Relaxed structures from a DFT study of an adlayer of NH3 on Ru(10-11)

They can include metastable forms and reference structures, such as a clean host or a free molecule. Learned potentials proposed many of the starting structures, and made any amorphous part.

A slab (H3NRu56), relaxed in rev-vdW-DF2 with the first 28 atoms held:
60
Lattice="9.7555 0 0 -4.8777 9.4871 0 0 0 22.5" pbc="T T F"
Ru 3.493 0 6
Ru 8.371 1.355 6
Ru 3.493 2.711 6
Ru -1.385 4.066 6
Ru 3.493 5.421 6
Ru -1.385 6.777 6
Ru 3.493 8.132 6
Ru 0.866 0 6.343
Ru 5.743 1.355 6.343
Ru 0.866 2.711 6.343
Ru 5.744 4.066 6.343
Ru 0.866 5.421 6.343
Ru 5.744 6.777 6.343
Ru 0.866 8.132 6.343
Ru 7.241 0 8.058
Ru 2.363 1.355 8.058
Ru 7.241 2.711 8.058
Ru 2.363 4.066 8.058
Ru -2.515 5.421 8.058
Ru 2.363 6.777 8.058
Ru -2.515 8.132 8.058
Ru 4.614 0 8.401
Ru -0.264 1.355 8.401
Ru 4.614 2.711 8.401
Ru -0.264 4.066 8.401
Ru 4.614 5.421 8.401
Ru -0.264 6.777 8.401
Ru 4.614 8.132 8.401
Ru 1.224 0.004 10.149
Ru 6.101 4.078 10.148
Ru 6.102 1.363 10.151
Ru 1.225 2.721 10.15
Ru 1.229 5.43 10.154
Ru 6.103 6.786 10.152
Ru 1.228 8.139 10.152
Ru 8.357 0.008 10.486
Ru 3.477 1.358 10.486
Ru 8.356 2.718 10.486
Ru 3.479 4.07 10.486
Ru -1.407 5.433 10.499
Ru 3.492 6.783 10.488
Ru -1.407 8.131 10.498
Ru 5.016 0.003 12.15
Ru 0.131 1.365 12.149
Ru 5.008 2.714 12.147
Ru 5.016 5.424 12.145
Ru 0.152 6.783 12.143
Ru 5.016 8.143 12.146
Ru 0.136 4.075 12.151
Ru 2.341 0.032 12.422
Ru 7.223 1.361 12.429
Ru 2.344 2.72 12.429
Ru 7.219 4.048 12.421
Ru 2.352 5.427 12.432
Ru 2.351 8.14 12.43
Ru -2.488 6.782 12.507
N -2.382 6.781 14.698
H -1.885 5.947 15.027
H -1.879 7.61 15.028
H -3.324 6.784 15.098

A slab (H3NRu56), relaxed in rev-vdW-DF2 with the first 28 atoms held:
60
Lattice="9.7555 0 0 -4.8777 9.4871 0 0 0 22.5" pbc="T T F"
Ru 3.493 0 6
Ru 8.371 1.355 6
Ru 3.493 2.711 6
Ru -1.385 4.066 6
Ru 3.493 5.421 6
Ru -1.385 6.777 6
Ru 3.493 8.132 6
Ru 0.866 0 6.343
Ru 5.743 1.355 6.343
Ru 0.866 2.711 6.343
Ru 5.744 4.066 6.343
Ru 0.866 5.421 6.343
Ru 5.744 6.777 6.343
Ru 0.866 8.132 6.343
Ru 7.241 0 8.058
Ru 2.363 1.355 8.058
Ru 7.241 2.711 8.058
Ru 2.363 4.066 8.058
Ru -2.515 5.421 8.058
Ru 2.363 6.777 8.058
Ru -2.515 8.132 8.058
Ru 4.614 0 8.401
Ru -0.264 1.355 8.401
Ru 4.614 2.711 8.401
Ru -0.264 4.066 8.401
Ru 4.614 5.421 8.401
Ru -0.264 6.777 8.401
Ru 4.614 8.132 8.401
Ru 6.101 1.363 10.148
Ru 1.223 5.43 10.149
Ru 1.216 8.14 10.14
Ru 1.218 0.001 10.159
Ru 1.224 2.722 10.155
Ru 6.102 4.072 10.155
Ru 6.097 6.792 10.16
Ru 3.471 1.359 10.484
Ru 8.353 2.715 10.484
Ru 3.475 4.072 10.483
Ru -1.406 5.429 10.483
Ru 3.49 6.795 10.499
Ru -1.41 8.137 10.481
Ru 3.49 9.478 10.502
Ru 5.003 0.013 12.146
Ru 0.133 1.378 12.14
Ru 5.009 2.715 12.146
Ru 0.127 4.074 12.147
Ru 5.012 5.412 12.14
Ru 0.129 6.777 12.145
Ru 4.994 8.138 12.248
Ru 2.371 0.02 12.425
Ru 7.215 1.361 12.426
Ru 2.345 2.726 12.431
Ru 7.221 4.065 12.432
Ru 2.339 5.427 12.425
Ru -2.504 6.768 12.425
Ru 2.301 8.14 12.408
N 4.825 8.14 14.439
H 4.309 7.31 14.749
H 4.322 8.98 14.748
H -4.003 8.133 14.877

A slab (H6N2Ru56), relaxed in rev-vdW-DF2 with the first 28 atoms held:
64
Lattice="9.7555 0 0 -4.8777 9.4871 0 0 0 22.5" pbc="T T F"
Ru 3.493 0 6
Ru 8.371 1.355 6
Ru 3.493 2.711 6
Ru -1.385 4.066 6
Ru 3.493 5.421 6
Ru -1.385 6.777 6
Ru 3.493 8.132 6
Ru 0.866 0 6.343
Ru 5.743 1.355 6.343
Ru 0.866 2.711 6.343
Ru 5.744 4.066 6.343
Ru 0.866 5.421 6.343
Ru 5.744 6.777 6.343
Ru 0.866 8.132 6.343
Ru 7.241 0 8.058
Ru 2.363 1.355 8.058
Ru 7.241 2.711 8.058
Ru 2.363 4.066 8.058
Ru -2.515 5.421 8.058
Ru 2.363 6.777 8.058
Ru -2.515 8.132 8.058
Ru 4.614 0 8.401
Ru -0.264 1.355 8.401
Ru 4.614 2.711 8.401
Ru -0.264 4.066 8.401
Ru 4.614 5.421 8.401
Ru -0.264 6.777 8.401
Ru 4.614 8.132 8.401
Ru 6.102 1.366 10.147
Ru 1.226 2.715 10.149
Ru 1.227 5.43 10.149
Ru 6.099 6.784 10.143
Ru 1.225 0.01 10.15
Ru 6.102 4.073 10.151
Ru 1.228 8.139 10.152
Ru 8.37 0.009 10.486
Ru 3.473 1.353 10.497
Ru 8.351 2.724 10.498
Ru 3.491 4.069 10.486
Ru -1.405 5.423 10.498
Ru 3.481 6.783 10.483
Ru -1.406 8.14 10.498
Ru 5.027 0.002 12.144
Ru 5.019 2.709 12.149
Ru 0.15 4.076 12.145
Ru 5.01 5.43 12.145
Ru 5.012 8.136 12.146
Ru 0.14 1.369 12.151
Ru 0.139 6.782 12.155
Ru 7.226 1.337 12.421
Ru 2.349 2.742 12.423
Ru 2.351 5.433 12.429
Ru -2.542 6.783 12.415
Ru 2.353 8.134 12.432
Ru 2.388 0.009 12.496
Ru 7.266 4.07 12.496
N 2.47 0.007 14.691
N 7.338 4.074 14.691
H 2.711 0.941 15.036
H 7.466 3.121 15.044
H -1.634 4.654 15.003
H -1.693 8.829 15.002
H 6.462 4.456 15.06
H -3.319 9.218 15.068

A slab (H6N2Ru56), relaxed in rev-vdW-DF2 with the first 28 atoms held:
64
Lattice="9.7555 0 0 -4.8777 9.4871 0 0 0 22.5" pbc="T T F"
Ru 3.493 0 6
Ru 8.371 1.355 6
Ru 3.493 2.711 6
Ru -1.385 4.066 6
Ru 3.493 5.421 6
Ru -1.385 6.777 6
Ru 3.493 8.132 6
Ru 0.866 0 6.343
Ru 5.743 1.355 6.343
Ru 0.866 2.711 6.343
Ru 5.744 4.066 6.343
Ru 0.866 5.421 6.343
Ru 5.744 6.777 6.343
Ru 0.866 8.132 6.343
Ru 7.241 0 8.058
Ru 2.363 1.355 8.058
Ru 7.241 2.711 8.058
Ru 2.363 4.066 8.058
Ru -2.515 5.421 8.058
Ru 2.363 6.777 8.058
Ru -2.515 8.132 8.058
Ru 4.614 0 8.401
Ru -0.264 1.355 8.401
Ru 4.614 2.711 8.401
Ru -0.264 4.066 8.401
Ru 4.614 5.421 8.401
Ru -0.264 6.777 8.401
Ru 4.614 8.132 8.401
Ru 1.227 0.012 10.15
Ru 6.104 4.069 10.148
Ru 1.224 5.424 10.145
Ru 6.103 6.785 10.148
Ru 1.223 8.145 10.145
Ru 6.106 1.364 10.152
Ru 1.228 2.718 10.15
Ru 8.352 0.01 10.496
Ru 3.486 1.368 10.5
Ru -1.392 2.711 10.5
Ru 3.475 4.067 10.496
Ru -1.397 5.427 10.484
Ru 3.48 6.781 10.484
Ru -1.397 8.137 10.484
Ru 5.015 0.003 12.148
Ru 0.159 1.358 12.144
Ru 5.037 2.72 12.145
Ru 0.139 4.076 12.147
Ru 0.128 6.782 12.149
Ru 5.014 5.427 12.152
Ru 5.011 8.137 12.152
Ru 7.226 4.098 12.424
Ru 2.341 5.45 12.419
Ru -2.533 6.784 12.428
Ru 2.34 8.118 12.418
Ru -2.528 9.469 12.425
Ru 7.274 1.357 12.498
Ru 2.395 2.72 12.497
N 7.386 1.293 14.693
N 2.51 2.784 14.691
H 8.189 0.72 14.971
H 3.271 3.411 14.969
H 6.53 0.872 15.067
H 2.687 1.848 15.067
H 7.496 2.238 15.073
H 1.628 3.142 15.07

A slab (H6N2Ru56), relaxed in rev-vdW-DF2 with the first 28 atoms held:
64
Lattice="9.7555 0 0 -4.8777 9.4871 0 0 0 22.5" pbc="T T F"
Ru 3.493 0 6
Ru 8.371 1.355 6
Ru 3.493 2.711 6
Ru -1.385 4.066 6
Ru 3.493 5.421 6
Ru -1.385 6.777 6
Ru 3.493 8.132 6
Ru 0.866 0 6.343
Ru 5.743 1.355 6.343
Ru 0.866 2.711 6.343
Ru 5.744 4.066 6.343
Ru 0.866 5.421 6.343
Ru 5.744 6.777 6.343
Ru 0.866 8.132 6.343
Ru 7.241 0 8.058
Ru 2.363 1.355 8.058
Ru 7.241 2.711 8.058
Ru 2.363 4.066 8.058
Ru -2.515 5.421 8.058
Ru 2.363 6.777 8.058
Ru -2.515 8.132 8.058
Ru 4.614 0 8.401
Ru -0.264 1.355 8.401
Ru 4.614 2.711 8.401
Ru -0.264 4.066 8.401
Ru 4.614 5.421 8.401
Ru -0.264 6.777 8.401
Ru 4.614 8.132 8.401
Ru 6.103 1.366 10.147
Ru 1.226 2.715 10.149
Ru 1.227 5.431 10.149
Ru 6.099 6.784 10.144
Ru 1.225 0.01 10.15
Ru 6.103 4.073 10.15
Ru 1.228 8.139 10.151
Ru 8.37 0.009 10.487
Ru 3.473 1.353 10.497
Ru 8.351 2.724 10.498
Ru 3.492 4.069 10.486
Ru -1.404 5.423 10.498
Ru 3.482 6.782 10.484
Ru -1.406 8.14 10.498
Ru 5.028 0.002 12.143
Ru 5.019 2.709 12.148
Ru 0.151 4.076 12.144
Ru 5.012 5.429 12.146
Ru 5.011 8.136 12.145
Ru 0.14 1.369 12.151
Ru 0.139 6.782 12.155
Ru 7.226 1.338 12.421
Ru 2.349 2.742 12.423
Ru 2.352 5.433 12.429
Ru -2.541 6.784 12.415
Ru 2.353 8.134 12.432
Ru 2.388 0.009 12.496
Ru 7.267 4.07 12.496
N 2.47 0 14.691
N 7.371 4.062 14.69
H 2.562 0.956 15.047
H 7.741 3.165 15.017
H -1.763 4.813 15.003
H -1.599 8.937 14.995
H 6.436 4.207 15.08
H -3.266 9.069 15.063

A slab (H6N2Ru56), relaxed in rev-vdW-DF2 with the first 28 atoms held:
64
Lattice="9.7555 0 0 -4.8777 9.4871 0 0 0 22.5" pbc="T T F"
Ru 3.493 0 6
Ru 8.371 1.355 6
Ru 3.493 2.711 6
Ru -1.385 4.066 6
Ru 3.493 5.421 6
Ru -1.385 6.777 6
Ru 3.493 8.132 6
Ru 0.866 0 6.343
Ru 5.743 1.355 6.343
Ru 0.866 2.711 6.343
Ru 5.744 4.066 6.343
Ru 0.866 5.421 6.343
Ru 5.744 6.777 6.343
Ru 0.866 8.132 6.343
Ru 7.241 0 8.058
Ru 2.363 1.355 8.058
Ru 7.241 2.711 8.058
Ru 2.363 4.066 8.058
Ru -2.515 5.421 8.058
Ru 2.363 6.777 8.058
Ru -2.515 8.132 8.058
Ru 4.614 0 8.401
Ru -0.264 1.355 8.401
Ru 4.614 2.711 8.401
Ru -0.264 4.066 8.401
Ru 4.614 5.421 8.401
Ru -0.264 6.777 8.401
Ru 4.614 8.132 8.401
Ru 1.227 2.714 10.148
Ru 6.101 4.069 10.145
Ru 1.225 5.429 10.148
Ru 6.101 6.789 10.145
Ru 1.229 0.009 10.152
Ru 6.106 1.363 10.15
Ru 1.227 8.144 10.15
Ru 8.363 0.013 10.501
Ru 3.485 1.355 10.5
Ru 8.353 2.712 10.496
Ru 3.481 4.072 10.484
Ru -1.397 5.426 10.484
Ru 3.481 6.782 10.484
Ru -1.403 8.142 10.496
Ru 5.037 0.003 12.144
Ru 0.16 1.365 12.145
Ru 5.017 2.721 12.147
Ru 5.006 5.427 12.149
Ru 5.015 8.135 12.148
Ru 0.136 4.072 12.152
Ru 0.133 6.782 12.152
Ru 2.348 2.742 12.424
Ru 7.219 4.094 12.419
Ru 2.345 5.428 12.428
Ru -2.537 6.762 12.418
Ru 2.35 8.113 12.425
Ru 2.396 0.002 12.498
Ru 7.273 1.365 12.497
N 7.384 1.433 14.691
N -2.362 9.425 14.693
H 8.184 2.011 14.968
H -1.574 8.832 14.968
H 7.499 0.489 15.073
H 2.653 0.88 15.07
H 6.526 1.85 15.064
H -3.227 9.028 15.071

A slab (H9N3Ru56), relaxed in rev-vdW-DF2 with the first 28 atoms held:
68
Lattice="9.7555 0 0 -4.8777 9.4871 0 0 0 22.5" pbc="T T F"
Ru 3.493 0 6
Ru 8.371 1.355 6
Ru 3.493 2.711 6
Ru -1.385 4.066 6
Ru 3.493 5.421 6
Ru -1.385 6.777 6
Ru 3.493 8.132 6
Ru 0.866 0 6.343
Ru 5.743 1.355 6.343
Ru 0.866 2.711 6.343
Ru 5.744 4.066 6.343
Ru 0.866 5.421 6.343
Ru 5.744 6.777 6.343
Ru 0.866 8.132 6.343
Ru 7.241 0 8.058
Ru 2.363 1.355 8.058
Ru 7.241 2.711 8.058
Ru 2.363 4.066 8.058
Ru -2.515 5.421 8.058
Ru 2.363 6.777 8.058
Ru -2.515 8.132 8.058
Ru 4.614 0 8.401
Ru -0.264 1.355 8.401
Ru 4.614 2.711 8.401
Ru -0.264 4.066 8.401
Ru 4.614 5.421 8.401
Ru -0.264 6.777 8.401
Ru 4.614 8.132 8.401
Ru 1.227 0.002 10.146
Ru 6.103 1.364 10.147
Ru 1.225 2.723 10.143
Ru 6.102 4.073 10.145
Ru 1.228 5.428 10.149
Ru 6.106 6.786 10.148
Ru 1.223 8.138 10.143
Ru 8.353 0.01 10.495
Ru 3.494 1.361 10.486
Ru 8.354 2.711 10.495
Ru 3.478 4.077 10.494
Ru -1.391 5.431 10.5
Ru 3.487 6.779 10.5
Ru -1.4 8.132 10.494
Ru 0.149 1.361 12.143
Ru 5.036 5.427 12.145
Ru 0.158 6.782 12.145
Ru 5.018 0 12.151
Ru 5.016 2.721 12.152
Ru 0.141 4.064 12.153
Ru 5.017 8.145 12.153
Ru 2.349 0.027 12.421
Ru 2.348 2.699 12.419
Ru 7.224 4.073 12.419
Ru 2.345 8.138 12.418
Ru 7.268 1.362 12.488
Ru 2.397 5.42 12.49
Ru -2.482 6.79 12.488
N 7.392 1.354 14.682
N 2.548 5.347 14.684
N -2.374 6.874 14.684
H 3.285 4.683 14.939
H 7.92 0.529 14.982
H 7.88 2.199 14.994
H 2.783 6.276 15.045
H -3.207 7.351 15.042
H -1.537 7.401 14.952
H 6.449 1.328 15.08
H 1.655 5.036 15.078
H -2.323 5.925 15.069

A slab (H9N3Ru56), relaxed in rev-vdW-DF2 with the first 28 atoms held:
68
Lattice="9.7555 0 0 -4.8777 9.4871 0 0 0 22.5" pbc="T T F"
Ru 3.493 0 6
Ru 8.371 1.355 6
Ru 3.493 2.711 6
Ru -1.385 4.066 6
Ru 3.493 5.421 6
Ru -1.385 6.777 6
Ru 3.493 8.132 6
Ru 0.866 0 6.343
Ru 5.743 1.355 6.343
Ru 0.866 2.711 6.343
Ru 5.744 4.066 6.343
Ru 0.866 5.421 6.343
Ru 5.744 6.777 6.343
Ru 0.866 8.132 6.343
Ru 7.241 0 8.058
Ru 2.363 1.355 8.058
Ru 7.241 2.711 8.058
Ru 2.363 4.066 8.058
Ru -2.515 5.421 8.058
Ru 2.363 6.777 8.058
Ru -2.515 8.132 8.058
Ru 4.614 0 8.401
Ru -0.264 1.355 8.401
Ru 4.614 2.711 8.401
Ru -0.264 4.066 8.401
Ru 4.614 5.421 8.401
Ru -0.264 6.777 8.401
Ru 4.614 8.132 8.401
Ru 1.228 0.007 10.149
Ru 6.106 1.364 10.148
Ru 1.223 2.717 10.143
Ru 6.104 4.068 10.146
Ru 1.225 5.429 10.147
Ru 6.103 6.789 10.143
Ru 1.224 8.139 10.145
Ru 8.364 0.009 10.5
Ru 3.487 1.358 10.5
Ru 8.356 2.711 10.495
Ru 3.475 4.076 10.495
Ru -1.383 5.427 10.486
Ru 3.476 6.777 10.496
Ru -1.4 8.143 10.494
Ru 5.036 0.006 12.145
Ru 0.158 1.36 12.145
Ru 5.026 5.426 12.143
Ru 5.017 2.724 12.154
Ru 0.14 4.066 12.151
Ru 0.137 6.787 12.152
Ru 5.018 8.13 12.153
Ru 2.345 2.717 12.418
Ru 7.227 4.092 12.422
Ru -2.53 6.765 12.419
Ru 2.346 8.138 12.419
Ru 2.397 -0.001 12.49
Ru 7.273 1.369 12.488
Ru 2.39 5.428 12.488
N 7.396 1.447 14.684
N 2.51 5.423 14.682
N -2.341 9.409 14.684
H 8.211 2.01 14.946
H -1.606 8.742 14.943
H 2.771 0.85 15.05
H 3.008 4.582 14.988
H 3.025 6.253 14.992
H 7.494 0.501 15.063
H 6.547 1.884 15.053
H 1.566 5.431 15.078
H -3.237 9.098 15.071

A slab (H9N3Ru56), relaxed in rev-vdW-DF2 with the first 28 atoms held:
68
Lattice="9.7555 0 0 -4.8777 9.4871 0 0 0 22.5" pbc="T T F"
Ru 3.493 0 6
Ru 8.371 1.355 6
Ru 3.493 2.711 6
Ru -1.385 4.066 6
Ru 3.493 5.421 6
Ru -1.385 6.777 6
Ru 3.493 8.132 6
Ru 0.866 0 6.343
Ru 5.743 1.355 6.343
Ru 0.866 2.711 6.343
Ru 5.744 4.066 6.343
Ru 0.866 5.421 6.343
Ru 5.744 6.777 6.343
Ru 0.866 8.132 6.343
Ru 7.241 0 8.058
Ru 2.363 1.355 8.058
Ru 7.241 2.711 8.058
Ru 2.363 4.066 8.058
Ru -2.515 5.421 8.058
Ru 2.363 6.777 8.058
Ru -2.515 8.132 8.058
Ru 4.614 0 8.401
Ru -0.264 1.355 8.401
Ru 4.614 2.711 8.401
Ru -0.264 4.066 8.401
Ru 4.614 5.421 8.401
Ru -0.264 6.777 8.401
Ru 4.614 8.132 8.401
Ru 1.226 0.005 10.139
Ru 6.098 1.362 10.136
Ru 1.23 2.719 10.148
Ru 6.104 4.081 10.147
Ru 1.227 5.433 10.149
Ru 1.228 8.138 10.148
Ru 6.106 6.779 10.157
Ru 8.354 0.005 10.493
Ru 3.484 1.36 10.479
Ru 8.353 2.72 10.495
Ru 3.496 4.074 10.486
Ru -1.413 5.428 10.515
Ru 3.487 6.789 10.497
Ru -1.391 8.13 10.498
Ru 5.011 0.007 12.148
Ru 5.014 2.712 12.144
Ru 0.158 4.071 12.141
Ru 0.161 6.774 12.15
Ru 5.027 8.15 12.139
Ru 0.136 1.364 12.158
Ru 5.022 5.425 12.153
Ru 2.346 0.041 12.412
Ru 7.214 1.351 12.406
Ru 2.356 2.715 12.43
Ru 2.36 5.404 12.426
Ru 7.265 4.052 12.494
Ru -2.487 6.809 12.491
Ru 2.393 8.137 12.488
H 8.082 2.861 14.743
N 7.604 3.767 14.667
N -2.529 7.036 14.694
N 2.479 8.165 14.687
H -2.84 7.998 14.875
H 1.654 8.656 15.044
H 3.326 8.664 14.976
H -1.528 4.477 15.064
H -3.202 6.392 15.118
H -1.597 6.911 15.103
H 2.499 7.208 15.052
H 6.724 3.723 15.191

A slab (H9N3Ru56), relaxed in rev-vdW-DF2 with the first 28 atoms held:
68
Lattice="9.7555 0 0 -4.8777 9.4871 0 0 0 22.5" pbc="T T F"
Ru 3.493 0 6
Ru 8.371 1.355 6
Ru 3.493 2.711 6
Ru -1.385 4.066 6
Ru 3.493 5.421 6
Ru -1.385 6.777 6
Ru 3.493 8.132 6
Ru 0.866 0 6.343
Ru 5.743 1.355 6.343
Ru 0.866 2.711 6.343
Ru 5.744 4.066 6.343
Ru 0.866 5.421 6.343
Ru 5.744 6.777 6.343
Ru 0.866 8.132 6.343
Ru 7.241 0 8.058
Ru 2.363 1.355 8.058
Ru 7.241 2.711 8.058
Ru 2.363 4.066 8.058
Ru -2.515 5.421 8.058
Ru 2.363 6.777 8.058
Ru -2.515 8.132 8.058
Ru 4.614 0 8.401
Ru -0.264 1.355 8.401
Ru 4.614 2.711 8.401
Ru -0.264 4.066 8.401
Ru 4.614 5.421 8.401
Ru -0.264 6.777 8.401
Ru 4.614 8.132 8.401
Ru 1.222 0.009 10.134
Ru 6.103 1.366 10.143
Ru 1.23 2.721 10.149
Ru 6.107 4.079 10.147
Ru 1.227 5.426 10.15
Ru 1.228 8.139 10.145
Ru 6.102 6.778 10.156
Ru 8.361 0.011 10.481
Ru 3.476 1.363 10.491
Ru -1.389 2.724 10.496
Ru 3.488 4.066 10.497
Ru -1.412 5.43 10.516
Ru 3.493 6.782 10.482
Ru -1.402 8.131 10.498
Ru 5.037 2.708 12.138
Ru 0.166 4.078 12.143
Ru 5.002 8.148 12.141
Ru 5.013 0.002 12.155
Ru 0.136 1.364 12.152
Ru 5.022 5.419 12.152
Ru 0.155 6.782 12.152
Ru 2.336 0.018 12.403
Ru 7.227 1.328 12.418
Ru 2.359 5.453 12.426
Ru 2.351 8.141 12.427
Ru 2.399 2.718 12.489
Ru 7.268 4.05 12.495
Ru -2.494 6.808 12.49
N 2.561 2.683 14.685
N 7.636 3.785 14.669
N -2.586 7.039 14.688
H 8.047 2.847 14.759
H -3.017 7.957 14.849
H 3.387 2.133 14.94
H 2.659 3.638 15.045
H -1.433 4.463 15.014
H 1.723 2.246 15.081
H -3.182 6.329 15.123
H -1.649 7.035 15.104
H 6.778 3.821 15.228

A slab (H12N4Ru56), relaxed in rev-vdW-DF2 with the first 28 atoms held:
72
Lattice="9.7555 0 0 -4.8777 9.4871 0 0 0 22.5" pbc="T T F"
Ru 3.493 0 6
Ru 8.371 1.355 6
Ru 3.493 2.711 6
Ru -1.385 4.066 6
Ru 3.493 5.421 6
Ru -1.385 6.777 6
Ru 3.493 8.132 6
Ru 0.866 0 6.343
Ru 5.743 1.355 6.343
Ru 0.866 2.711 6.343
Ru 5.744 4.066 6.343
Ru 0.866 5.421 6.343
Ru 5.744 6.777 6.343
Ru 0.866 8.132 6.343
Ru 7.241 0 8.058
Ru 2.363 1.355 8.058
Ru 7.241 2.711 8.058
Ru 2.363 4.066 8.058
Ru -2.515 5.421 8.058
Ru 2.363 6.777 8.058
Ru -2.515 8.132 8.058
Ru 4.614 0 8.401
Ru -0.264 1.355 8.401
Ru 4.614 2.711 8.401
Ru -0.264 4.066 8.401
Ru 4.614 5.421 8.401
Ru -0.264 6.777 8.401
Ru 4.614 8.132 8.401
Ru 1.224 0.008 10.134
Ru 6.101 1.362 10.137
Ru 1.23 2.719 10.148
Ru 6.107 4.08 10.145
Ru 1.224 5.429 10.146
Ru 1.227 8.139 10.146
Ru 6.105 6.778 10.155
Ru 8.357 0.005 10.492
Ru 3.479 1.365 10.489
Ru -1.389 2.721 10.496
Ru 3.49 4.069 10.497
Ru -1.409 5.429 10.512
Ru 3.487 6.787 10.495
Ru -1.389 8.132 10.499
Ru 5.036 2.712 12.139
Ru 0.164 4.073 12.143
Ru 5.024 8.145 12.139
Ru 5.013 0.01 12.154
Ru 0.137 1.359 12.158
Ru 5.021 5.421 12.157
Ru 0.159 6.777 12.153
Ru 2.343 0.019 12.406
Ru 7.222 1.351 12.411
Ru 2.357 5.429 12.421
Ru 2.401 2.715 12.484
Ru 7.27 4.057 12.488
Ru -2.486 6.803 12.484
Ru 2.394 8.141 12.481
N 2.574 2.659 14.679
H 8.051 2.855 14.738
N 7.65 3.799 14.663
N -2.559 7.012 14.689
N 2.485 8.186 14.682
H 3.365 2.052 14.919
H -2.89 7.97 14.855
H 2.742 3.605 15.034
H -1.405 4.468 14.998
H 2.543 7.23 15.047
H 1.642 8.648 15.036
H 3.316 8.718 14.96
H 1.711 2.279 15.078
H -3.235 6.358 15.096
H -1.634 6.9 15.115
H 6.797 3.845 15.23

A slab (H12N4Ru56), relaxed in rev-vdW-DF2 with the first 28 atoms held:
72
Lattice="9.7555 0 0 -4.8777 9.4871 0 0 0 22.5" pbc="T T F"
Ru 3.493 0 6
Ru 8.371 1.355 6
Ru 3.493 2.711 6
Ru -1.385 4.066 6
Ru 3.493 5.421 6
Ru -1.385 6.777 6
Ru 3.493 8.132 6
Ru 0.866 0 6.343
Ru 5.743 1.355 6.343
Ru 0.866 2.711 6.343
Ru 5.744 4.066 6.343
Ru 0.866 5.421 6.343
Ru 5.744 6.777 6.343
Ru 0.866 8.132 6.343
Ru 7.241 0 8.058
Ru 2.363 1.355 8.058
Ru 7.241 2.711 8.058
Ru 2.363 4.066 8.058
Ru -2.515 5.421 8.058
Ru 2.363 6.777 8.058
Ru -2.515 8.132 8.058
Ru 4.614 0 8.401
Ru -0.264 1.355 8.401
Ru 4.614 2.711 8.401
Ru -0.264 4.066 8.401
Ru 4.614 5.421 8.401
Ru -0.264 6.777 8.401
Ru 4.614 8.132 8.401
Ru 6.096 1.355 10.13
Ru 6.102 4.079 10.136
Ru 1.223 5.429 10.146
Ru 1.223 8.144 10.148
Ru 1.218 0.011 10.155
Ru 1.224 2.711 10.162
Ru 6.103 6.785 10.152
Ru 8.369 0.01 10.506
Ru 3.466 1.363 10.489
Ru -1.372 2.709 10.496
Ru 3.47 4.069 10.488
Ru -1.402 5.432 10.489
Ru 3.484 6.788 10.5
Ru -1.4 8.138 10.494
Ru 5.028 2.722 12.124
Ru 0.137 4.093 12.146
Ru 0.142 6.781 12.138
Ru 5.008 0.007 12.155
Ru 0.125 1.364 12.219
Ru 5.016 5.414 12.153
Ru 5.036 8.128 12.152
Ru 7.187 1.374 12.399
Ru 7.22 4.056 12.416
Ru 2.345 5.433 12.416
Ru -2.502 9.477 12.423
Ru 2.425 2.73 12.493
Ru -2.484 6.768 12.49
Ru 2.387 8.146 12.478
N -0.122 1.501 14.401
H 8.66 1.293 14.66
H 0.081 2.47 14.675
N 2.905 2.834 14.668
H 3.774 3.384 14.69
N -2.311 6.677 14.684
N 2.318 8.032 14.686
H 0.514 0.839 14.861
H -1.597 5.979 14.918
H 1.767 7.194 14.905
H 3.106 1.901 15.044
H -2.028 7.594 15.043
H -3.211 6.401 15.087
H 3.256 7.933 15.084
H 1.846 8.858 15.068
H 2.208 3.315 15.247

A slab (H12N4Ru56), relaxed in rev-vdW-DF2 with the first 28 atoms held:
72
Lattice="9.7555 0 0 -4.8777 9.4871 0 0 0 22.5" pbc="T T F"
Ru 3.493 0 6
Ru 8.371 1.355 6
Ru 3.493 2.711 6
Ru -1.385 4.066 6
Ru 3.493 5.421 6
Ru -1.385 6.777 6
Ru 3.493 8.132 6
Ru 0.866 0 6.343
Ru 5.743 1.355 6.343
Ru 0.866 2.711 6.343
Ru 5.744 4.066 6.343
Ru 0.866 5.421 6.343
Ru 5.744 6.777 6.343
Ru 0.866 8.132 6.343
Ru 7.241 0 8.058
Ru 2.363 1.355 8.058
Ru 7.241 2.711 8.058
Ru 2.363 4.066 8.058
Ru -2.515 5.421 8.058
Ru 2.363 6.777 8.058
Ru -2.515 8.132 8.058
Ru 4.614 0 8.401
Ru -0.264 1.355 8.401
Ru 4.614 2.711 8.401
Ru -0.264 4.066 8.401
Ru 4.614 5.421 8.401
Ru -0.264 6.777 8.401
Ru 4.614 8.132 8.401
Ru 6.096 1.355 10.13
Ru 6.102 4.079 10.136
Ru 1.223 5.429 10.146
Ru 1.223 8.144 10.148
Ru 1.218 0.011 10.154
Ru 1.224 2.711 10.162
Ru 6.103 6.785 10.152
Ru 8.369 0.01 10.506
Ru 3.466 1.363 10.489
Ru -1.372 2.709 10.496
Ru 3.47 4.069 10.488
Ru -1.402 5.432 10.489
Ru 3.484 6.788 10.5
Ru -1.4 8.138 10.494
Ru 5.028 2.722 12.124
Ru 0.137 4.093 12.146
Ru 0.142 6.78 12.138
Ru 5.008 0.006 12.154
Ru 0.125 1.364 12.219
Ru 5.016 5.414 12.153
Ru 5.036 8.128 12.152
Ru 7.187 1.374 12.399
Ru 7.221 4.057 12.416
Ru 2.345 5.433 12.417
Ru -2.502 9.477 12.423
Ru 2.425 2.73 12.493
Ru -2.484 6.768 12.489
Ru 2.387 8.146 12.478
N -0.121 1.496 14.402
H 8.666 1.265 14.662
H 0.06 2.469 14.676
N 2.901 2.838 14.669
H 3.776 3.378 14.691
N -2.314 6.681 14.684
N 2.313 8.033 14.686
H 0.531 0.848 14.861
H -1.619 5.965 14.922
H 1.765 7.193 14.904
H -2.008 7.593 15.039
H 3.089 1.906 15.054
H -3.221 6.43 15.087
H 3.25 7.939 15.088
H 1.836 8.858 15.065
H 2.206 3.331 15.241
